Relaxed point defects in Ca6Ge2O (P21/c)

Each is one defect in a periodic cell, named by the atoms that it adds and removes. Nearby atoms may have rearranged, and its site needn't be the most stable one. Unless it was free, the lattice is the bulk crystal's, which may come from another functional.

One interstitial C atom (CCa36Ge12O6, charge +2), loosely relaxed in r2SCAN:
55
Lattice="6.7788 6.9097 -0.0026 6.7913 0 9.6315 6.7664 -6.9097 -9.6367" pbc="T T T"
Ca 12.988 0.074 -7.351
Ge 6.784 -3.814 -7.29
Ge 10.038 -0.347 -7.254
Ca 10.837 -3.334 -7.212
Ca 9.061 -5.453 -5.507
Ca 8.222 -2.133 -5.267
Ca 8.821 1.473 -5.188
O 10.189 -3.412 -4.835
Ca 12.154 -4.774 -4.476
Ca 12.153 2.136 -4.501
Ca 11.457 -1.453 -4.424
Ge 17.037 0.285 -2.599
Ca 9.595 -3.635 -2.534
Ca 9.677 3.422 -2.535
Ge 6.637 -3.086 -2.381
Ge 13.514 -3.059 -2.44
Ca 7.253 -0.063 -2.366
Ca 14.077 -0.043 -2.405
Ge 10.262 0.413 -2.42
Ca 18.342 -1.286 -0.495
Ca 12.244 -4.879 -0.422
Ca 11.594 -1.356 -0.413
Ca 4.833 -1.329 -0.385
Ca 12.227 1.947 -0.385
Ca 5.381 1.934 -0.189
O 13.582 0 -0.054
O 20.267 -0.002 -0.052
O 6.782 -0.026 -0.012
Ca 8.079 -2 0.346
Ca 14.87 -1.986 0.333
Ca 8.683 1.312 0.338
Ca 15.502 1.372 0.347
Ca 7.994 4.887 0.287
Ca 1.966 1.354 0.41
C 3.917 1.175 1.998
Ge 3.188 -0.671 2.275
Ca 13.116 0.066 2.322
Ca 10.632 -3.345 2.42
Ge 10.152 -0.279 2.378
Ca 6.17 0.16 2.353
Ge 7.057 3.082 2.402
Ge 13.607 3.086 2.398
Ca 10.604 3.345 2.473
Ca 8.238 -2.072 4.368
Ca 8.822 1.427 4.464
Ca 8.255 4.788 4.495
O 10.173 -3.437 4.772
O 10.203 3.387 4.823
Ca 11.531 -1.471 5.133
Ca 11.59 5.325 5.11
Ca 12.13 2.021 5.18
Ca 9.744 3.317 7.132
Ca 7.252 -0.099 7.248
Ge 10.218 0.276 7.196
Ge 13.449 3.75 7.244

One interstitial C atom (CCa36Ge12O6, charge +4), loosely relaxed in r2SCAN:
55
Lattice="6.7788 6.9097 -0.0026 6.7913 0 9.6315 6.7664 -6.9097 -9.6367" pbc="T T T"
C 8.437 -2.209 -7.358
Ge 7.002 -3.537 -7.323
Ca 12.926 0.185 -7.338
Ca 10.541 -3.531 -7.168
Ge 9.686 -0.66 -7.209
Ca 8.834 -5.465 -5.086
Ca 8.875 1.509 -5.137
Ca 8.219 -2.132 -4.904
O 3.4 -3.399 -4.763
O 10.16 -3.532 -4.744
Ca 12.124 -4.849 -4.478
Ca 11.502 -1.545 -4.486
Ca 12.069 2.198 -4.28
Ge 13.461 -3.074 -2.514
Ca 9.746 -3.599 -2.437
Ca 13.919 0.041 -2.391
Ge 16.947 0.239 -2.352
Ge 10.279 0.332 -2.445
Ca 9.646 3.388 -2.412
Ge 6.757 -3.139 -2.289
Ca 7.308 -0.054 -2.301
Ca 12.294 -4.914 -0.533
Ca 4.854 -1.361 -0.388
Ca 18.483 -1.442 -0.422
Ca 11.631 -1.327 -0.394
Ca 5.452 1.979 -0.39
Ca 12.207 1.954 -0.217
Ca 15.015 -1.904 -0.102
O 13.569 0.005 -0.077
O 13.539 -6.869 -0.01
O 6.792 0.008 0.023
Ca 1.976 1.336 0.288
Ca 15.498 1.392 0.343
Ca 8.116 -1.965 0.408
Ca 8.728 1.389 0.414
Ca 8.126 4.948 0.437
Ca 13.307 -0.154 2.323
Ca 6.238 0.125 2.345
Ge 3.269 -0.251 2.443
Ge 10.24 -0.26 2.403
Ge 13.74 3.02 2.409
Ge 6.775 3.149 2.403
Ca 10.667 -3.211 2.516
Ca 10.743 3.585 2.48
Ca 8.201 -2.09 4.443
Ca 8.84 1.482 4.405
Ca 8.22 4.829 4.401
O 10.199 3.452 4.768
Ca 12.165 2.072 5.106
Ca 11.456 -1.407 5.225
Ca 11.514 5.438 5.206
Ca 9.727 3.313 7.063
Ca 7.335 -0.131 7.243
Ge 10.273 0.343 7.24
Ge 13.481 3.787 7.211

One interstitial C atom (CCa36Ge12O6, atomic moments summing to 0.5 μB), loosely relaxed in r2SCAN:
55
Lattice="6.7788 6.9097 -0.0026 6.7913 0 9.6315 6.7664 -6.9097 -9.6367" pbc="T T T"
Ge 6.794 -3.742 -7.281
Ge 10.065 -0.295 -7.28
Ca 13.064 0.06 -7.294
Ca 10.88 -3.321 -7.151
Ca 9.06 -5.453 -5.522
Ca 8.248 -2.098 -5.246
Ca 8.82 1.474 -5.182
O 10.205 -3.371 -4.794
Ca 12.144 -4.783 -4.492
Ca 12.186 2.119 -4.508
Ca 11.5 -1.424 -4.396
Ca 9.619 -3.607 -2.506
Ge 17.059 0.307 -2.51
Ca 9.699 3.389 -2.535
Ge 13.544 -3.091 -2.404
Ca 14.088 -0.031 -2.424
Ge 10.228 0.378 -2.385
Ge 6.638 -3.098 -2.337
Ca 7.215 -0.064 -2.347
Ca 12.243 -4.874 -0.353
Ca 11.611 -1.387 -0.385
Ca 18.39 -1.277 -0.445
Ca 12.223 1.927 -0.368
Ca 4.828 -1.324 -0.317
Ca 5.403 1.947 -0.155
O 13.501 -6.888 -0.023
O 6.769 -0.003 0.018
O 13.583 0.005 -0.041
Ca 14.901 -1.942 0.327
Ca 15.499 1.415 0.327
Ca 8.044 4.944 0.299
Ca 8.097 -1.965 0.38
Ca 8.68 1.328 0.379
Ca 2.037 1.371 0.515
C 3.931 1.259 2.12
Ge 3.171 -0.653 2.291
Ca 13.13 0.079 2.346
Ca 10.629 -3.34 2.425
Ge 10.163 -0.266 2.404
Ca 6.121 0.183 2.395
Ge 7.099 3.122 2.381
Ge 13.614 3.112 2.398
Ca 10.608 3.428 2.501
Ca 8.219 -2.045 4.393
Ca 8.804 1.465 4.456
Ca 8.262 4.86 4.483
O 10.173 -3.435 4.782
O 10.205 3.399 4.862
Ca 11.555 -1.47 5.137
Ca 11.566 5.381 5.133
Ca 12.135 2.039 5.186
Ca 9.732 3.32 7.141
Ge 10.265 0.294 7.235
Ca 7.271 -0.038 7.28
Ge 13.478 3.76 7.277

One interstitial C atom (CCa36Ge12O6, charge -2), relaxed in r2SCAN:
55
Lattice="6.7788 6.9097 -0.0026 6.7913 0 9.6315 6.7664 -6.9097 -9.6367" pbc="T T T"
Ca 10.649 -3.344 -7.285
Ca 13.117 0.132 -7.307
Ge 6.766 -3.705 -7.164
Ge 10.118 -0.143 -7.154
Ca 8.797 -5.402 -5.15
Ca 8.272 -2.033 -5.175
Ca 8.736 1.531 -5.068
O 10.151 -3.433 -4.81
O 10.161 3.452 -4.821
Ca 12.081 -4.85 -4.498
Ca 11.538 -1.485 -4.515
Ca 12.07 2.024 -4.486
Ca 9.735 -3.525 -2.465
Ge 17.012 0.305 -2.456
Ca 9.758 3.445 -2.456
Ge 6.709 -3.17 -2.401
Ge 13.417 -3.138 -2.432
Ca 14.015 -0.1 -2.355
Ge 10.21 0.259 -2.398
Ca 7.186 -0.075 -2.348
Ca 12.185 -4.99 -0.369
Ca 18.307 -1.475 -0.351
Ca 5.333 2.062 -0.352
Ca 4.859 -1.39 -0.325
Ca 11.664 -1.429 -0.327
Ca 12.17 1.954 -0.346
O 6.787 -0.034 0.006
O 13.549 0.028 -0.017
C 3.389 3.452 -0.003
O 6.776 6.907 -0.003
Ca 15.004 -2.067 0.345
Ca 8.165 -1.96 0.336
Ca 8.672 1.423 0.317
Ca 15.476 1.385 0.319
Ca 2.03 1.47 0.343
Ca 8.15 4.987 0.361
Ca 6.321 0.096 2.344
Ca 13.149 0.07 2.337
Ca 10.576 -3.45 2.448
Ge 3.324 -0.311 2.448
Ge 10.122 -0.265 2.389
Ge 6.921 3.134 2.423
Ge 13.625 3.166 2.391
Ca 10.599 3.518 2.452
Ca 8.263 -2.031 4.476
Ca 8.797 1.48 4.505
Ca 8.255 4.845 4.488
O 10.185 3.427 4.797
Ca 11.599 -1.537 5.058
Ca 11.538 5.397 5.14
Ca 12.064 2.028 5.164
Ge 10.22 0.138 7.146
Ge 13.568 3.701 7.155
Ca 7.219 -0.137 7.298
Ca 9.688 3.339 7.274

One interstitial C atom (CCa36Ge12O6, charge -1, atomic moments summing to 0.3 μB), loosely relaxed in r2SCAN:
55
Lattice="6.7788 6.9097 -0.0026 6.7913 0 9.6315 6.7664 -6.9097 -9.6367" pbc="T T T"
Ge 6.784 -3.723 -7.258
Ca 13.086 0.066 -7.304
Ca 10.843 -3.321 -7.223
Ge 10.089 -0.21 -7.228
Ca 9.055 -5.442 -5.495
Ca 8.255 -2.073 -5.241
Ca 8.793 1.499 -5.139
O 10.192 -3.347 -4.812
Ca 12.125 -4.778 -4.54
Ca 12.177 2.095 -4.526
Ca 11.498 -1.412 -4.431
Ca 9.649 -3.584 -2.514
Ge 17.065 0.327 -2.526
Ca 9.74 3.415 -2.53
Ge 13.488 -3.081 -2.436
Ca 14.093 -0.036 -2.426
Ge 10.224 0.371 -2.373
Ge 6.64 -3.109 -2.34
Ca 7.197 -0.054 -2.343
Ca 12.248 -4.891 -0.363
Ca 11.64 -1.4 -0.38
Ca 18.354 -1.321 -0.442
Ca 12.226 1.92 -0.363
Ca 4.825 -1.321 -0.312
Ca 5.373 1.997 -0.169
O 6.758 0.007 0.014
O 13.603 0 -0.045
O 20.271 0.013 -0.03
Ca 14.952 -1.981 0.321
Ca 15.509 1.414 0.321
Ca 8.049 4.955 0.296
Ca 8.099 -1.952 0.371
Ca 8.667 1.344 0.371
Ca 2.098 1.414 0.525
C 3.924 1.233 2.196
Ge 3.157 -0.671 2.322
Ca 13.151 0.07 2.333
Ca 10.616 -3.379 2.421
Ge 10.167 -0.266 2.393
Ca 6.119 0.184 2.389
Ge 7.11 3.12 2.382
Ge 13.613 3.121 2.391
Ca 10.594 3.413 2.515
Ca 8.23 -2.043 4.411
Ca 8.803 1.456 4.476
Ca 8.25 4.844 4.502
O 10.182 -3.436 4.782
O 10.2 3.386 4.886
Ca 11.573 -1.487 5.103
Ca 11.546 5.377 5.128
Ca 12.117 2.034 5.193
Ge 10.255 0.24 7.205
Ca 9.711 3.306 7.206
Ge 13.537 3.737 7.235
Ca 7.257 -0.052 7.287

One interstitial C atom (CCa36Ge12O6, charge +3, atomic moments summing to 0.4 μB), loosely relaxed in r2SCAN:
55
Lattice="6.7788 6.9097 -0.0026 6.7913 0 9.6315 6.7664 -6.9097 -9.6367" pbc="T T T"
C 8.494 -2.334 -7.401
Ge 6.919 -3.555 -7.283
Ca 12.763 0.247 -7.335
Ge 9.743 -0.698 -7.227
Ca 10.598 -3.522 -7.137
Ca 8.807 -5.449 -5.151
Ca 8.946 1.491 -5.181
Ca 8.264 -2.128 -4.985
O 10.176 -3.544 -4.743
O 3.385 -3.388 -4.742
Ca 12.119 -4.882 -4.467
Ca 11.499 -1.539 -4.495
Ca 12.09 2.216 -4.327
Ca 9.706 -3.61 -2.457
Ge 13.486 -3.095 -2.506
Ge 10.248 0.298 -2.451
Ca 13.915 0.044 -2.388
Ge 16.912 0.23 -2.366
Ca 9.627 3.352 -2.389
Ge 6.745 -3.122 -2.301
Ca 7.293 -0.078 -2.276
Ca 12.26 -4.892 -0.499
Ca 4.822 -1.367 -0.368
Ca 18.48 -1.398 -0.407
Ca 11.633 -1.34 -0.399
Ca 5.47 1.956 -0.37
Ca 12.212 1.973 -0.218
Ca 15.01 -1.898 -0.09
O 13.568 0.003 -0.069
O 13.531 -6.847 -0.006
O 6.804 0.006 0.029
Ca 8.098 -1.972 0.41
Ca 1.895 1.403 0.37
Ca 8.741 1.41 0.422
Ca 15.531 1.366 0.389
Ca 8.125 4.971 0.459
Ca 13.315 -0.199 2.296
Ge 3.334 -0.22 2.412
Ge 10.263 -0.244 2.412
Ca 6.285 0.126 2.365
Ge 13.752 3.015 2.439
Ge 6.813 3.139 2.396
Ca 10.723 3.579 2.446
Ca 10.668 -3.226 2.521
Ca 8.825 1.486 4.406
Ca 8.236 4.859 4.366
Ca 8.198 -2.089 4.476
O 10.196 3.468 4.752
Ca 12.143 2.074 5.089
Ca 11.462 -1.441 5.245
Ca 11.528 5.462 5.176
Ca 9.752 3.353 7.036
Ge 10.297 0.387 7.246
Ge 13.452 3.772 7.214
Ca 7.349 -0.12 7.26
